Relaxed structures: P-3m1 MgAl2C2(0001) on Pn-3m Cu2O(111)

3 cells of MgAl2C2(0001) on 1 of Cu2O(111), with [01-10] along [10-1]; the film is strained by +2.8% and +2.8% in the plane and −1.1% along its normal. The learned potential PET-MAD placed the film on the substrate, for up to three pairs of terminations. DFT then relaxed up to 6 Å on each side of the interface, with the rest of the substrate held and the rest of the film rigid, and the same atoms of each slab alone.

The interface (24 Al, 24 C, 36 Cu, 12 Mg and 18 O atoms), relaxed in r2SCAN+rVV10:
114
Lattice="5.996 0 0 -2.998 5.1927 0 0 0 57.6" pbc="T T F"
O 2.999 1.243 7.117
Cu 1.519 0.443 7.771
Cu 4.487 0.474 7.788
Cu 2.973 2.923 7.783
Cu 0.066 2.376 8.001
O 2.997 4.707 8.274
O -0.016 3.453 9.563
Cu 3.002 4.97 10.113
Cu -0.008 5.177 10.141
Cu -1.496 2.603 10.228
Cu 1.473 2.617 10.235
O 2.985 1.713 10.749
O 0 0 11.947
Cu 0 1.731 12.559
Cu 2.998 1.731 12.559
Cu -1.499 4.327 12.559
Cu 1.499 4.327 12.559
O 0 3.462 13.171
O 2.998 1.731 14.395
Cu 1.499 0.865 15.007
Cu 4.497 0.865 15.007
Cu 0 3.462 15.007
Cu 2.998 3.462 15.007
O 0 0 15.619
O 0 3.462 16.843
Cu 0 0 17.455
Cu 2.998 0 17.455
Cu -1.499 2.596 17.455
Cu 1.499 2.596 17.455
O 2.998 1.731 18.067
O 0 0 19.291
Cu 0 1.731 19.902
Cu 2.998 1.731 19.902
Cu -1.499 4.327 19.902
Cu 1.499 4.327 19.902
O 0 3.462 20.514
O 2.998 1.731 21.738
Cu 1.499 0.865 22.35
Cu 4.497 0.865 22.35
Cu 0 3.462 22.35
Cu 2.998 3.462 22.35
O 0.003 0 22.874
O -0.075 3.475 24.189
Cu 2.963 5.109 24.679
Cu 2.902 0.056 24.789
Cu 4.355 2.597 24.76
Cu 1.449 2.589 24.857
O 2.928 1.729 25.621
O 2.764 5.148 26.46
Cu -0.192 1.819 26.765
Cu 1.162 4.306 26.948
Cu 3.417 1.56 27.524
O -0.461 3.53 27.467
Cu -2.107 5.015 27.95
Al -0.825 3.232 29.23
Al 1.933 4.962 29.444
Al 1.935 1.6 29.455
C 3.966 1.56 29.513
C -1.987 4.99 29.919
C 1.024 3.265 30.09
Mg 3.013 3.321 31.383
Mg -0.093 4.859 31.419
Mg 0.089 1.554 31.471
C 1.999 1.504 32.999
C -1.003 3.246 32.979
C 2.011 4.992 32.992
Al 3.991 1.511 33.419
Al 1.019 3.255 33.426
Al -2 4.978 33.456
Al 2.002 1.517 35.141
Al -0.996 3.248 35.141
Al 2.002 4.979 35.141
C 4 1.517 35.591
C 1.002 3.248 35.591
C -1.996 4.979 35.591
Mg 0.003 1.516 37.14
Mg 3.001 3.247 37.14
Mg 0.003 4.978 37.14
C 2.002 1.517 38.688
C -0.996 3.248 38.688
C 2.002 4.979 38.688
Al 4 1.517 39.138
Al 1.002 3.248 39.138
Al -1.996 4.979 39.138
Al 2.002 1.517 40.839
Al -0.996 3.248 40.839
Al 2.002 4.979 40.839
C 4 1.517 41.288
C 1.002 3.248 41.288
C -1.996 4.979 41.288
Mg 0.003 1.516 42.837
Mg 3.001 3.247 42.837
Mg 0.003 4.978 42.837
C 2.002 1.517 44.385
C -0.996 3.248 44.385
C 2.002 4.979 44.385
Al 4 1.517 44.835
Al 1.002 3.248 44.835
Al -1.996 4.979 44.835
Al 2 1.517 46.541
Al -0.998 3.248 46.541
Al 2 4.979 46.541
C 4.001 1.518 46.992
C 1.003 3.249 46.992
C -1.995 4.98 46.992
Mg 0.003 1.519 48.539
Mg 3.001 3.25 48.539
Mg 0.003 4.98 48.539
C 2.001 1.516 50.133
C -0.997 3.247 50.133
C 2.001 4.978 50.133
Al 3.998 1.517 50.536
Al 1 3.248 50.536
Al -1.998 4.979 50.536

The strained slab of P-3m1 MgAl2C2(0001) alone (24 Al, 24 C and 12 Mg atoms), relaxed in r2SCAN+rVV10:
60
Lattice="5.996 0 0 -2.998 5.1927 0 0 0 34.56" pbc="T T F"
Al 2.005 1.526 6.74
Al -0.993 3.257 6.74
Al 2.005 4.988 6.74
C 4.004 1.526 7.134
C 1.006 3.257 7.134
C -1.992 4.988 7.134
Mg 0.007 1.525 8.72
Mg 3.004 3.256 8.72
Mg 0.006 4.987 8.72
C 2.005 1.524 10.281
C -0.992 3.254 10.281
C 2.005 4.985 10.281
Al 4.004 1.524 10.728
Al 1.006 3.255 10.728
Al -1.992 4.985 10.728
Al 2.006 1.523 12.435
Al -0.993 3.254 12.435
Al 2.005 4.985 12.435
C 4.004 1.523 12.884
C 1.006 3.254 12.884
C -1.992 4.985 12.884
Mg 0.006 1.522 14.433
Mg 3.005 3.253 14.433
Mg 0.007 4.984 14.433
C 2.006 1.523 15.981
C -0.992 3.254 15.981
C 2.006 4.985 15.981
Al 4.004 1.523 16.431
Al 1.006 3.254 16.431
Al -1.992 4.985 16.431
Al 2.006 1.523 18.132
Al -0.993 3.254 18.132
Al 2.005 4.985 18.132
C 4.004 1.523 18.582
C 1.006 3.254 18.582
C -1.992 4.985 18.582
Mg 0.006 1.522 20.131
Mg 3.005 3.253 20.131
Mg 0.007 4.984 20.131
C 2.006 1.523 21.679
C -0.992 3.254 21.679
C 2.006 4.985 21.679
Al 4.004 1.523 22.128
Al 1.006 3.254 22.128
Al -1.992 4.985 22.128
Al 2.004 1.524 23.835
Al -0.994 3.254 23.835
Al 2.004 4.985 23.835
C 4.004 1.524 24.285
C 1.006 3.255 24.285
C -1.992 4.986 24.285
Mg 0.007 1.525 25.832
Mg 3.005 3.256 25.832
Mg 0.007 4.987 25.832
C 2.005 1.523 27.427
C -0.993 3.253 27.427
C 2.005 4.984 27.427
Al 4.002 1.523 27.829
Al 1.004 3.254 27.829
Al -1.994 4.985 27.829
